Relaxed structures from a DFT study of these cases:
- a 2-atom Pt cluster on hydroxylated α-Al2O3(0001), with 15.3 bridging OH per nm²
- a single Pt adatom on hydroxylated α-Al2O3(0001), with 15.3 bridging OH per nm²
- a 3-atom Pt cluster on hydroxylated α-Al2O3(0001), with 15.3 bridging OH per nm²
- a 4-atom Pt cluster on hydroxylated α-Al2O3(0001), with 15.3 bridging OH per nm²
- a 5-atom Pt cluster on hydroxylated α-Al2O3(0001), with 15.3 bridging OH per nm²
- a 6-atom Pt cluster on hydroxylated α-Al2O3(0001), with 15.3 bridging OH per nm²

They can include metastable forms and reference structures, such as a clean host or a free molecule. Learned potentials proposed many of the starting structures, and made any amorphous part.

A slab (Al49H21O84Pt4, net moment 2 μB), relaxed in r2SCAN+rVV10 with the first 35 atoms held:
158
Lattice="12.5758 0 0 -6.2879 10.891 0 0 0 26" pbc="T T F"
Al 0.001 0 2
Al 8.085 1.556 2
Al 3.594 3.112 2
Al -0.897 4.668 2
Al 7.187 6.224 2
Al 2.696 7.78 2
Al -1.796 9.336 2
O 11.002 0.59 2.137
O 1.299 1.069 2.137
O 3.871 1.453 2.137
O 6.511 2.146 2.137
O 9.383 2.625 2.137
O -0.621 3.009 2.137
O 2.019 3.702 2.137
O 4.892 4.181 2.137
O 7.464 4.565 2.137
O -2.472 5.258 2.137
O 0.401 5.737 2.137
O 2.972 6.121 2.137
O 5.612 6.814 2.137
O -4.091 7.293 2.137
O -1.519 7.677 2.137
O 1.121 8.369 2.137
O 3.994 8.848 2.137
O 6.565 9.233 2.137
O -3.37 9.925 2.137
O -0.498 10.404 2.137
O 2.074 10.788 2.137
Al 5.39 1.038 3.002
Al 0.899 2.594 3.002
Al 8.984 4.149 3.002
Al 4.492 5.705 3.002
Al 0.001 7.261 3.002
Al -4.49 8.817 3.002
Al 3.594 10.373 3.002
Al 2.697 0.518 3.284
Al 10.781 2.072 3.275
Al 6.288 3.632 3.279
Al 1.8 5.188 3.28
Al -2.694 6.745 3.28
Al 5.389 8.298 3.284
Al 0.898 9.852 3.285
O 4.276 0.064 4.287
O 6.785 0.56 4.283
O 9.6 0.926 4.275
O -0.209 1.612 4.275
O 2.3 2.111 4.284
O 5.108 2.487 4.285
O 7.86 3.178 4.265
O 10.379 3.673 4.265
O 0.622 4.048 4.267
O 3.379 4.733 4.281
O 5.888 5.229 4.278
O 8.693 5.602 4.276
O -1.107 6.293 4.27
O 1.399 6.782 4.283
O 4.206 7.156 4.282
O 6.968 7.848 4.282
O -3.09 8.337 4.286
O -0.285 8.712 4.289
O 2.478 9.396 4.282
O 4.992 9.893 4.284
O -4.771 10.269 4.288
Al 8.082 1.558 5.136
Al -0.893 4.669 5.12
Al 3.599 3.112 5.157
Al 7.179 6.225 5.155
Al 2.695 7.775 5.162
Al -1.796 9.335 5.166
Al -6.283 10.885 5.159
Al 5.388 1.034 5.625
Al 0.916 2.59 5.602
Al 8.978 4.165 5.594
Al 4.485 5.709 5.615
Al 0.001 7.26 5.62
Al -4.495 8.82 5.62
Al 3.586 10.362 5.611
O 9.162 2.501 6.395
O -0.616 3.212 6.401
O -2.265 5.19 6.417
O 8.351 0.109 6.456
O 11.199 0.479 6.471
O 1.105 0.973 6.502
O 3.873 1.673 6.478
O 6.691 2.039 6.498
O 2.216 3.589 6.461
O 4.708 4.077 6.47
O 7.454 4.772 6.458
O 0.215 5.631 6.479
O 2.968 6.342 6.473
O 5.792 6.698 6.473
O 8.285 7.184 6.46
O -1.513 7.878 6.496
O 1.306 8.251 6.478
O 3.808 8.742 6.472
O 6.564 9.464 6.474
O -3.182 9.806 6.482
O -0.681 10.292 6.48
Al 10.745 2.066 7.291
Al 2.707 0.511 7.417
Al 6.274 3.64 7.391
Al 1.809 5.176 7.409
Al -2.722 6.74 7.381
Al 5.388 8.303 7.401
Al 0.903 9.843 7.409
Al 8.076 1.543 7.71
Al 3.583 3.126 7.731
Al -0.897 4.647 7.659
Al 7.153 6.248 7.737
Al 2.668 7.79 7.743
Al 12.557 0.026 7.751
Al -1.804 9.342 7.752
O 10.423 3.556 8.297
H 8.52 3.719 8.376
O 9.632 1.098 8.515
O 0.626 4.172 8.511
O 8.709 5.804 8.514
O 6.955 0.455 8.631
O 2.449 2.005 8.608
H 0.384 2.197 8.617
O 5.138 2.67 8.59
O 3.18 4.646 8.63
O 6.069 5.094 8.63
O 1.534 6.652 8.622
O 4.215 7.323 8.573
O 6.748 7.773 8.623
O -2.928 8.197 8.595
O -0.264 8.875 8.59
O 2.276 9.318 8.631
O 5.134 9.8 8.617
O -4.77 10.444 8.593
O -2.218 10.865 8.643
H 4.82 0.591 8.692
O -0.39 1.603 8.72
O 7.78 3.134 8.654
H 3.926 5.267 8.666
H 7.506 8.379 8.663
H 3.028 9.935 8.668
O -1.31 6.072 8.797
H -0.536 6.668 8.855
H 10.45 3.345 9.264
H 9.793 1.411 9.43
H 8.919 5.552 9.43
H 7.345 0.189 9.469
H 2.747 1.778 9.491
H 5.252 2.968 9.495
H 0.681 4.222 9.472
H 6.463 4.857 9.48
H 1.881 6.356 9.467
H 4.394 7.529 9.49
H -2.726 7.92 9.49
H -0.099 9.122 9.5
H 5.47 9.528 9.475
H -4.599 10.669 9.508
Pt -1.079 2.386 10.731
Pt 8.693 3.38 10.718
Pt -1.74 4.968 10.737
Pt 10.286 3.467 12.636

A slab (Al49H21O84Pt4, net moment 2 μB), relaxed in PBEsol with the first 35 atoms held:
158
Lattice="12.5758 0 0 -6.2879 10.891 0 0 0 26" pbc="T T F"
Al 0.001 0 2
Al 8.085 1.556 2
Al 3.594 3.112 2
Al -0.897 4.668 2
Al 7.187 6.224 2
Al 2.696 7.78 2
Al -1.796 9.336 2
O 11.002 0.59 2.137
O 1.299 1.069 2.137
O 3.871 1.453 2.137
O 6.511 2.146 2.137
O 9.383 2.625 2.137
O -0.621 3.009 2.137
O 2.019 3.702 2.137
O 4.892 4.181 2.137
O 7.464 4.565 2.137
O -2.472 5.258 2.137
O 0.401 5.737 2.137
O 2.972 6.121 2.137
O 5.612 6.814 2.137
O -4.091 7.293 2.137
O -1.519 7.677 2.137
O 1.121 8.369 2.137
O 3.994 8.848 2.137
O 6.565 9.233 2.137
O -3.37 9.925 2.137
O -0.498 10.404 2.137
O 2.074 10.788 2.137
Al 5.39 1.038 3.002
Al 0.899 2.594 3.002
Al 8.984 4.149 3.002
Al 4.492 5.705 3.002
Al 0.001 7.261 3.002
Al -4.49 8.817 3.002
Al 3.594 10.373 3.002
Al 2.698 0.519 3.29
Al 10.778 2.075 3.29
Al 6.289 3.632 3.294
Al 1.797 5.187 3.294
Al -2.694 6.742 3.293
Al 5.391 8.296 3.294
Al 0.899 9.855 3.294
O 4.277 0.067 4.29
O 6.786 0.556 4.29
O 9.602 0.932 4.291
O -0.219 1.622 4.284
O 2.296 2.113 4.285
O 5.106 2.489 4.289
O 7.866 3.179 4.287
O 10.381 3.668 4.286
O 0.611 4.044 4.29
O 3.374 4.738 4.291
O 5.887 5.225 4.288
O 8.702 5.6 4.287
O -1.113 6.291 4.289
O 1.398 6.781 4.293
O 4.209 7.156 4.29
O 6.974 7.844 4.288
O -3.089 8.336 4.292
O -0.278 8.713 4.292
O 2.478 9.403 4.291
O 4.99 9.895 4.286
O -4.764 10.265 4.287
Al -6.283 10.887 5.141
Al 8.082 1.556 5.17
Al 3.593 3.112 5.168
Al -0.905 4.669 5.167
Al 7.186 6.22 5.168
Al 2.698 7.783 5.166
Al -1.789 9.337 5.164
Al 5.39 1.043 5.625
Al 0.895 2.597 5.612
Al 8.973 4.152 5.622
Al 4.486 5.704 5.629
Al 0.006 7.257 5.625
Al -4.478 8.807 5.628
Al 3.592 10.377 5.628
O 8.366 0.132 6.481
O 11.199 0.481 6.505
O 1.106 0.953 6.458
O 3.866 1.666 6.485
O 6.695 2.037 6.485
O 9.189 2.516 6.469
O -0.631 3.205 6.49
O 2.203 3.597 6.468
O 4.699 4.071 6.488
O 7.459 4.79 6.48
O -2.286 5.137 6.478
O 0.207 5.62 6.491
O 2.962 6.354 6.495
O 5.796 6.697 6.487
O 8.309 7.181 6.489
O -1.512 7.881 6.486
O 1.302 8.268 6.497
O 3.819 8.743 6.479
O 6.558 9.439 6.455
O -3.158 9.812 6.495
O -0.685 10.303 6.5
Al 2.684 0.518 7.386
Al 10.738 2.067 7.398
Al 6.286 3.629 7.42
Al 1.791 5.189 7.407
Al -2.685 6.721 7.427
Al 5.394 8.281 7.423
Al 0.915 9.889 7.433
Al 2.685 7.826 7.746
Al -1.763 9.298 7.744
Al 6.305 10.844 7.704
Al 8.075 1.591 7.77
Al 3.562 3.143 7.762
Al -0.934 4.635 7.76
Al 7.168 6.24 7.757
H 0.538 2.176 8.508
O -4.723 10.39 8.536
O 6.918 0.484 8.626
H 4.932 0.665 8.612
O 9.63 1.095 8.61
O -0.246 1.558 8.648
O 2.403 1.998 8.563
O 5.105 2.638 8.586
O 7.665 3.124 8.65
O 10.517 3.507 8.602
O 0.638 4.207 8.572
O 3.152 4.689 8.649
O 6.018 5.113 8.632
O 8.712 5.748 8.603
O 4.206 7.315 8.608
O 6.769 7.77 8.649
O -2.916 8.216 8.638
O 2.3 9.354 8.638
O 5.155 9.789 8.633
O 4.17 0.014 8.682
H 8.415 3.765 8.657
H 3.926 5.302 8.678
O -1.333 6.151 8.679
H -0.473 6.617 8.705
O 1.47 6.737 8.651
H 7.518 8.413 8.674
O -0.237 8.997 8.679
H 3.051 9.993 8.685
H 0.211 8.163 8.915
H 7.204 0.117 9.479
H 2.48 1.768 9.527
H 5.257 2.79 9.53
H 0.798 4.258 9.525
H 6.396 4.806 9.473
H 8.884 6.008 9.519
H 1.846 6.412 9.488
H 4.376 7.599 9.518
H -2.578 7.997 9.522
H 5.522 9.552 9.502
H -4.624 10.629 9.502
H 9.719 1.377 9.559
H 10.553 3.321 9.575
Pt -0.431 1.541 10.694
Pt -2.477 10.842 10.757
Pt 1.662 0.767 11.436
Pt 10.204 2.263 11.739

A slab (Al49H21O84Pt4, net moment 2 μB), relaxed in rev-vdW-DF2 with the first 35 atoms held:
158
Lattice="12.5758 0 0 -6.2879 10.891 0 0 0 26" pbc="T T F"
Al 0.001 0 2
Al 8.085 1.556 2
Al 3.594 3.112 2
Al -0.897 4.668 2
Al 7.187 6.224 2
Al 2.696 7.78 2
Al -1.796 9.336 2
O 11.002 0.59 2.137
O 1.299 1.069 2.137
O 3.871 1.453 2.137
O 6.511 2.146 2.137
O 9.383 2.625 2.137
O -0.621 3.009 2.137
O 2.019 3.702 2.137
O 4.892 4.181 2.137
O 7.464 4.565 2.137
O -2.472 5.258 2.137
O 0.401 5.737 2.137
O 2.972 6.121 2.137
O 5.612 6.814 2.137
O -4.091 7.293 2.137
O -1.519 7.677 2.137
O 1.121 8.369 2.137
O 3.994 8.848 2.137
O 6.565 9.233 2.137
O -3.37 9.925 2.137
O -0.498 10.404 2.137
O 2.074 10.788 2.137
Al 5.39 1.038 3.002
Al 0.899 2.594 3.002
Al 8.984 4.149 3.002
Al 4.492 5.705 3.002
Al 0.001 7.261 3.002
Al -4.49 8.817 3.002
Al 3.594 10.373 3.002
Al 2.698 0.52 3.298
Al 10.778 2.076 3.298
Al 6.289 3.632 3.302
Al 1.798 5.187 3.302
Al -2.694 6.741 3.301
Al 5.391 8.296 3.302
Al 0.899 9.855 3.302
O 4.276 0.066 4.299
O 6.788 0.556 4.299
O 9.602 0.933 4.3
O -0.22 1.621 4.293
O 2.297 2.113 4.295
O 5.105 2.49 4.298
O 7.865 3.178 4.297
O 10.383 3.668 4.296
O 0.611 4.045 4.301
O 3.374 4.737 4.301
O 5.888 5.224 4.298
O 8.7 5.602 4.297
O -1.114 6.291 4.299
O 1.399 6.781 4.304
O 4.208 7.157 4.301
O 6.972 7.843 4.299
O -3.087 8.336 4.302
O -0.279 8.714 4.303
O 2.477 9.402 4.302
O 4.992 9.894 4.296
O -4.765 10.267 4.296
Al 8.083 1.555 5.184
Al 3.594 3.113 5.183
Al -0.905 4.67 5.181
Al 7.185 6.22 5.184
Al 2.697 7.782 5.182
Al -1.79 9.337 5.178
Al -6.283 10.887 5.157
Al 5.391 1.042 5.641
Al 0.895 2.598 5.628
Al 8.974 4.152 5.638
Al 4.487 5.704 5.646
Al 0.006 7.258 5.643
Al -4.48 8.807 5.644
Al 3.592 10.376 5.644
O 8.365 0.128 6.5
O 11.197 0.483 6.523
O 1.107 0.956 6.479
O 3.866 1.665 6.504
O 6.694 2.038 6.505
O 9.19 2.517 6.489
O -0.629 3.204 6.511
O 2.202 3.597 6.491
O 4.701 4.072 6.508
O 7.458 4.788 6.503
O -2.286 5.139 6.499
O 0.21 5.622 6.513
O 2.962 6.351 6.516
O 5.794 6.7 6.508
O 8.309 7.182 6.51
O -1.513 7.88 6.51
O 1.3 8.267 6.52
O 3.819 8.743 6.501
O 6.558 9.439 6.477
O -3.161 9.813 6.512
O -0.684 10.303 6.52
Al 2.685 0.518 7.409
Al 10.742 2.067 7.423
Al 6.287 3.628 7.449
Al 1.792 5.187 7.434
Al 5.395 8.283 7.45
Al -2.687 6.721 7.454
Al 0.915 9.887 7.46
Al 6.302 10.849 7.731
Al 8.075 1.589 7.793
Al 3.565 3.142 7.787
Al -0.931 4.639 7.783
Al 7.168 6.239 7.785
Al 2.687 7.822 7.774
Al -1.767 9.301 7.769
H 4.925 0.654 8.647
O 9.629 1.096 8.635
O 2.407 2 8.594
H 0.517 2.174 8.554
O 5.106 2.64 8.618
O 10.515 3.513 8.625
O 0.636 4.206 8.605
O 8.711 5.75 8.635
O 4.208 7.316 8.64
O -4.726 10.395 8.563
O 4.163 0.01 8.707
O 6.92 0.486 8.654
O -0.259 1.554 8.688
O 7.667 3.118 8.681
H 8.416 3.755 8.705
O 3.154 4.681 8.681
O 6.015 5.117 8.66
H 3.925 5.292 8.722
O -1.336 6.148 8.712
O 1.478 6.733 8.687
O 6.77 7.768 8.682
O -2.925 8.221 8.662
H 7.521 8.403 8.719
O -0.245 9.001 8.71
O 2.299 9.349 8.67
O 5.152 9.793 8.662
H 3.049 9.984 8.728
H -0.487 6.624 8.762
H 0.193 8.177 8.98
H 7.182 0.142 9.524
H 6.356 4.839 9.525
H 1.84 6.429 9.537
H 5.492 9.567 9.544
H -4.622 10.611 9.527
H 9.711 1.358 9.584
H 2.495 1.787 9.555
H 5.258 2.783 9.564
H 10.565 3.355 9.595
H 0.797 4.272 9.558
H 8.88 5.99 9.557
H 4.373 7.583 9.556
H -2.627 8.024 9.565
Pt -0.429 1.537 10.779
Pt -2.445 10.793 10.83
Pt 1.685 0.748 11.525
Pt 10.215 2.273 11.874

A slab (Al49H21O84Pt4, net moment 2 μB), relaxed in PBEsol with the first 35 atoms held:
158
Lattice="12.5758 0 0 -6.2879 10.891 0 0 0 26" pbc="T T F"
Al 0.001 0 2
Al 8.085 1.556 2
Al 3.594 3.112 2
Al -0.897 4.668 2
Al 7.187 6.224 2
Al 2.696 7.78 2
Al -1.796 9.336 2
O 11.002 0.59 2.137
O 1.299 1.069 2.137
O 3.871 1.453 2.137
O 6.511 2.146 2.137
O 9.383 2.625 2.137
O -0.621 3.009 2.137
O 2.019 3.702 2.137
O 4.892 4.181 2.137
O 7.464 4.565 2.137
O -2.472 5.258 2.137
O 0.401 5.737 2.137
O 2.972 6.121 2.137
O 5.612 6.814 2.137
O -4.091 7.293 2.137
O -1.519 7.677 2.137
O 1.121 8.369 2.137
O 3.994 8.848 2.137
O 6.565 9.233 2.137
O -3.37 9.925 2.137
O -0.498 10.404 2.137
O 2.074 10.788 2.137
Al 5.39 1.038 3.002
Al 0.899 2.594 3.002
Al 8.984 4.149 3.002
Al 4.492 5.705 3.002
Al 0.001 7.261 3.002
Al -4.49 8.817 3.002
Al 3.594 10.373 3.002
Al 2.694 0.52 3.296
Al 10.781 2.075 3.295
Al 6.289 3.631 3.294
Al 1.796 5.185 3.293
Al -2.694 6.742 3.294
Al 5.394 8.299 3.288
Al 0.898 9.855 3.288
O 4.27 0.071 4.291
O 6.787 0.557 4.292
O 9.596 0.93 4.291
O -0.215 1.623 4.292
O 2.296 2.115 4.297
O 5.108 2.489 4.296
O 7.866 3.178 4.294
O 10.38 3.666 4.289
O 0.619 4.044 4.293
O 3.378 4.728 4.282
O 5.889 5.218 4.284
O 8.704 5.599 4.295
O -1.12 6.292 4.289
O 1.385 6.79 4.281
O 4.214 7.156 4.278
O 6.982 7.846 4.282
O -3.093 8.335 4.293
O -0.284 8.717 4.295
O 2.471 9.404 4.274
O 4.995 9.892 4.286
O -4.77 10.268 4.291
Al 2.694 7.779 5.136
Al 0.006 0 5.17
Al 8.081 1.558 5.171
Al 3.593 3.116 5.172
Al -0.902 4.665 5.169
Al 7.193 6.216 5.162
Al -1.803 9.339 5.168
Al 5.379 1.053 5.622
Al 0.898 2.587 5.633
Al 8.981 4.141 5.639
Al 4.497 5.703 5.618
Al -0.014 7.266 5.622
Al -4.484 8.808 5.627
Al 3.591 10.383 5.609
O 2.919 6.317 6.403
O 5.85 6.721 6.423
O 3.77 8.751 6.441
O 8.365 0.091 6.495
O 11.196 0.468 6.48
O 1.114 0.952 6.495
O 3.863 1.679 6.494
O 6.698 2.013 6.506
O 9.207 2.499 6.482
O -0.615 3.229 6.489
O 2.208 3.593 6.512
O 4.697 4.074 6.501
O 7.46 4.775 6.494
O -2.287 5.138 6.493
O 0.196 5.63 6.467
O 8.303 7.194 6.524
O -1.52 7.907 6.49
O 1.304 8.289 6.5
O 6.571 9.437 6.483
O -3.189 9.81 6.496
O -0.707 10.311 6.476
Al 5.362 8.293 7.311
Al 2.688 0.51 7.43
Al 10.798 2.062 7.421
Al 1.755 5.192 7.384
Al -2.677 6.735 7.438
Al 0.842 9.871 7.352
Al 6.303 3.61 7.464
Al 2.668 7.763 7.713
Al 8.095 1.558 7.764
Al 3.581 3.116 7.763
Al -0.92 4.675 7.766
Al 7.191 6.218 7.757
Al -1.828 9.351 7.766
Al 6.257 10.88 7.772
O 4.269 7.168 8.28
H 3.965 5.375 8.387
O 9.641 1.066 8.594
O 5.113 2.63 8.631
O 0.646 4.21 8.607
O 6.061 5.101 8.58
O 8.738 5.74 8.593
O 1.51 6.659 8.571
O -0.245 8.883 8.584
O 5.104 9.715 8.57
O -4.77 10.394 8.606
O 7.022 0.359 8.654
H 4.809 0.645 8.695
O -0.409 1.525 8.666
O 2.436 2.007 8.659
H 0.368 2.133 8.694
O 7.669 3.059 8.664
O -2.035 3.535 8.654
H 8.395 3.721 8.731
O 3.257 4.725 8.684
O -1.295 6.214 8.659
H -0.506 6.809 8.669
O -2.935 8.214 8.671
O -2.219 10.884 8.665
O 6.769 7.719 8.814
H 7.501 8.392 8.834
H 3.265 9.792 8.775
O 2.484 9.184 8.929
H 4.469 7.179 9.274
H 7.49 0.035 9.444
H 9.813 1.332 9.508
H 2.832 1.702 9.493
H 5.312 2.95 9.525
H -1.608 3.23 9.472
H 0.824 4.538 9.505
H 5.714 5.278 9.49
H 8.861 5.943 9.531
H 1.887 6.47 9.484
H -2.512 7.896 9.486
H -0.101 9.177 9.495
H 5.281 9.356 9.483
H -4.635 10.634 9.534
Pt 3.521 5.593 10.695
Pt 5.744 7.497 10.739
Pt 3.198 8.211 10.778
Pt 4.234 6.953 12.658

A slab (Al49H21O84Pt4, net moment 2 μB), relaxed in rev-vdW-DF2 with the first 35 atoms held:
158
Lattice="12.5758 0 0 -6.2879 10.891 0 0 0 26" pbc="T T F"
Al 0.001 0 2
Al 8.085 1.556 2
Al 3.594 3.112 2
Al -0.897 4.668 2
Al 7.187 6.224 2
Al 2.696 7.78 2
Al -1.796 9.336 2
O 11.002 0.59 2.137
O 1.299 1.069 2.137
O 3.871 1.453 2.137
O 6.511 2.146 2.137
O 9.383 2.625 2.137
O -0.621 3.009 2.137
O 2.019 3.702 2.137
O 4.892 4.181 2.137
O 7.464 4.565 2.137
O -2.472 5.258 2.137
O 0.401 5.737 2.137
O 2.972 6.121 2.137
O 5.612 6.814 2.137
O -4.091 7.293 2.137
O -1.519 7.677 2.137
O 1.121 8.369 2.137
O 3.994 8.848 2.137
O 6.565 9.233 2.137
O -3.37 9.925 2.137
O -0.498 10.404 2.137
O 2.074 10.788 2.137
Al 5.39 1.038 3.002
Al 0.899 2.594 3.002
Al 8.984 4.149 3.002
Al 4.492 5.705 3.002
Al 0.001 7.261 3.002
Al -4.49 8.817 3.002
Al 3.594 10.373 3.002
Al 2.695 0.519 3.305
Al 10.781 2.075 3.303
Al 6.289 3.631 3.302
Al 1.796 5.185 3.301
Al -2.694 6.742 3.302
Al 5.394 8.299 3.296
Al 0.897 9.855 3.297
O 4.272 0.069 4.303
O 6.789 0.556 4.303
O 9.595 0.932 4.303
O -0.215 1.622 4.301
O 2.299 2.114 4.307
O 5.109 2.489 4.306
O 7.866 3.177 4.304
O 10.382 3.666 4.3
O 0.619 4.045 4.303
O 3.378 4.726 4.293
O 5.891 5.218 4.295
O 8.704 5.602 4.304
O -1.12 6.291 4.299
O 1.389 6.788 4.288
O 4.214 7.157 4.286
O 6.98 7.845 4.292
O -3.09 8.335 4.305
O -0.285 8.717 4.304
O 2.47 9.405 4.283
O 4.996 9.893 4.294
O -4.77 10.269 4.301
Al 2.695 7.78 5.146
Al 0.006 0 5.183
Al 8.08 1.558 5.188
Al 3.596 3.113 5.187
Al -0.9 4.666 5.184
Al 7.192 6.218 5.175
Al -1.798 9.337 5.186
Al 5.383 1.045 5.644
Al 0.899 2.588 5.65
Al 4.497 5.703 5.633
Al -0.011 7.265 5.64
Al -4.482 8.811 5.643
Al 3.589 10.385 5.627
Al 8.982 4.143 5.654
O 2.926 6.317 6.427
O 5.844 6.721 6.449
O 8.365 0.093 6.526
O 11.195 0.473 6.497
O 1.118 0.954 6.515
O 3.865 1.675 6.517
O 6.698 2.02 6.523
O 9.205 2.503 6.507
O -0.617 3.227 6.511
O 2.208 3.593 6.533
O 4.7 4.076 6.522
O 7.461 4.777 6.511
O -2.289 5.14 6.515
O 0.2 5.628 6.488
O 8.304 7.196 6.544
O -1.521 7.902 6.514
O 1.303 8.285 6.513
O 3.777 8.75 6.452
O 6.573 9.438 6.501
O -3.186 9.812 6.517
O -0.693 10.305 6.508
Al 5.363 8.301 7.343
Al 10.796 2.062 7.448
Al 1.763 5.192 7.411
Al 0.864 9.86 7.415
Al 2.693 0.509 7.458
Al 6.303 3.613 7.477
Al -2.679 6.734 7.466
Al 2.671 7.763 7.723
Al 8.088 1.564 7.793
Al 3.578 3.114 7.791
Al -0.917 4.675 7.791
Al 7.185 6.227 7.778
Al -1.822 9.349 7.793
Al 6.263 10.888 7.795
O 4.263 7.201 8.332
H 4.005 5.32 8.469
O 9.632 1.065 8.628
O 0.647 4.212 8.637
O 6.024 5.119 8.596
O 8.722 5.745 8.631
O 1.512 6.666 8.59
O -0.25 8.876 8.627
O 5.104 9.734 8.59
O -4.769 10.399 8.636
O 6.986 0.392 8.682
H 4.82 0.627 8.736
O -0.412 1.527 8.696
O 2.433 2.009 8.689
H 0.357 2.139 8.74
O 5.115 2.636 8.655
O 7.667 3.072 8.698
O -2.045 3.542 8.677
O 3.255 4.715 8.725
O -1.3 6.208 8.692
H -0.521 6.811 8.715
O -2.944 8.22 8.694
O -2.214 10.879 8.698
H 8.402 3.722 8.764
O 6.765 7.727 8.838
H 3.189 9.851 8.758
H 7.502 8.389 8.863
O 2.43 9.219 8.881
H 4.463 7.18 9.314
H 7.371 0.124 9.532
H 2.792 1.728 9.546
H -1.666 3.266 9.527
H 0.815 4.514 9.547
H 1.846 6.483 9.512
H -2.567 7.935 9.542
H 5.265 9.415 9.512
H 9.812 1.295 9.55
H 5.303 2.915 9.565
H 5.893 5.174 9.564
H 8.855 5.941 9.569
H -0.106 9.124 9.552
H -4.635 10.617 9.57
Pt 3.472 5.608 10.79
Pt 5.736 7.537 10.825
Pt 3.151 8.267 10.832
Pt 4.184 7.02 12.746

A slab (Al49H21O84Pt5), relaxed in r2SCAN+rVV10 with the first 35 atoms held:
159
Lattice="12.5758 0 0 -6.2879 10.891 0 0 0 26" pbc="T T F"
Al 0.001 0 2
Al 8.085 1.556 2
Al 3.594 3.112 2
Al -0.897 4.668 2
Al 7.187 6.224 2
Al 2.696 7.78 2
Al -1.796 9.336 2
O 11.002 0.59 2.137
O 1.299 1.069 2.137
O 3.871 1.453 2.137
O 6.511 2.146 2.137
O 9.383 2.625 2.137
O -0.621 3.009 2.137
O 2.019 3.702 2.137
O 4.892 4.181 2.137
O 7.464 4.565 2.137
O -2.472 5.258 2.137
O 0.401 5.737 2.137
O 2.972 6.121 2.137
O 5.612 6.814 2.137
O -4.091 7.293 2.137
O -1.519 7.677 2.137
O 1.121 8.369 2.137
O 3.994 8.848 2.137
O 6.565 9.233 2.137
O -3.37 9.925 2.137
O -0.498 10.404 2.137
O 2.074 10.788 2.137
Al 5.39 1.038 3.002
Al 0.899 2.594 3.002
Al 8.984 4.149 3.002
Al 4.492 5.705 3.002
Al 0.001 7.261 3.002
Al -4.49 8.817 3.002
Al 3.594 10.373 3.002
Al 2.695 0.519 3.282
Al 10.78 2.075 3.283
Al 6.29 3.63 3.282
Al 1.796 5.185 3.279
Al -2.695 6.742 3.282
Al 5.394 8.3 3.28
Al 0.899 9.857 3.28
O 4.277 0.065 4.282
O 6.789 0.557 4.281
O 9.595 0.932 4.281
O -0.214 1.623 4.281
O 2.298 2.117 4.278
O 5.106 2.488 4.28
O 7.867 3.174 4.282
O 10.38 3.668 4.278
O 0.614 4.049 4.283
O 3.378 4.732 4.28
O 5.889 5.225 4.277
O 8.697 5.598 4.277
O -1.114 6.289 4.279
O 1.399 6.786 4.278
O 4.208 7.155 4.273
O 6.972 7.846 4.276
O -3.091 8.338 4.276
O -0.282 8.712 4.286
O 2.478 9.402 4.277
O 4.994 9.898 4.276
O -4.773 10.269 4.277
Al 3.596 3.108 5.149
Al 2.701 7.783 5.129
Al 0.006 0.001 5.157
Al 8.084 1.556 5.161
Al -0.907 4.665 5.154
Al 7.189 6.223 5.152
Al -1.802 9.333 5.156
Al 5.387 1.035 5.614
Al 0.891 2.59 5.613
Al 8.974 4.144 5.619
Al 4.502 5.703 5.604
Al -0.007 7.271 5.606
Al -4.491 8.818 5.611
Al 3.602 10.385 5.607
O 2.967 6.336 6.449
O 5.802 6.708 6.449
O 3.823 8.745 6.449
O 8.361 0.108 6.469
O 11.193 0.487 6.465
O 1.121 0.966 6.468
O 3.868 1.673 6.468
O 6.692 2.027 6.471
O 9.194 2.513 6.473
O -0.617 3.243 6.469
O 2.207 3.59 6.467
O 4.696 4.074 6.476
O 7.451 4.783 6.465
O -2.29 5.141 6.464
O 0.208 5.651 6.465
O 8.296 7.182 6.455
O -1.524 7.891 6.47
O 1.324 8.259 6.482
O 6.573 9.466 6.46
O -3.181 9.809 6.466
O -0.684 10.286 6.466
Al 1.776 5.177 7.33
Al 2.701 0.506 7.405
Al 10.783 2.081 7.408
Al 6.291 3.621 7.406
Al -2.726 6.725 7.387
Al 5.432 8.314 7.397
Al 0.89 9.857 7.365
Al -0.012 0.035 7.734
Al 8.063 1.57 7.744
Al 3.57 3.106 7.72
Al -0.917 4.694 7.737
Al 7.149 6.24 7.723
Al 2.76 7.792 7.673
Al -1.809 9.338 7.732
H 4.036 5.234 8.52
O 4.272 7.343 8.508
O 6.921 0.415 8.579
O 9.608 1.097 8.563
O -0.419 1.553 8.626
O 2.439 2.01 8.607
O 5.1 2.662 8.581
O 7.643 3.088 8.631
O -2.043 3.565 8.606
O 0.645 4.269 8.561
O 3.212 4.705 8.606
O 5.991 5.123 8.579
O 8.677 5.752 8.559
O -1.382 6.198 8.634
O 1.663 6.675 8.642
O 6.783 7.772 8.61
O -2.955 8.222 8.594
H 7.546 8.373 8.649
O -0.242 8.806 8.569
O 2.37 9.34 8.622
O 5.128 9.8 8.578
H 3.131 9.961 8.58
O -4.763 10.442 8.569
O -2.209 10.86 8.622
H 4.825 0.59 8.66
H 0.329 2.17 8.675
H 8.388 3.711 8.68
H -0.799 6.962 8.698
H 0.876 7.186 8.886
H 7.077 0.23 9.516
H 9.77 1.212 9.5
H 2.75 1.779 9.486
H 5.26 2.883 9.499
H -1.716 3.304 9.47
H 0.844 4.546 9.474
H 6.225 4.934 9.49
H 8.865 5.955 9.475
H 4.343 7.353 9.469
H -2.686 7.998 9.488
H -0.009 9.034 9.505
H 5.358 9.539 9.473
H -4.6 10.643 9.49
Pt 2.558 5.812 10.418
Pt 1.832 9.238 10.694
Pt 2.294 7.355 12.314
Pt 3.568 5.316 12.606
Pt 0.732 9.099 12.886
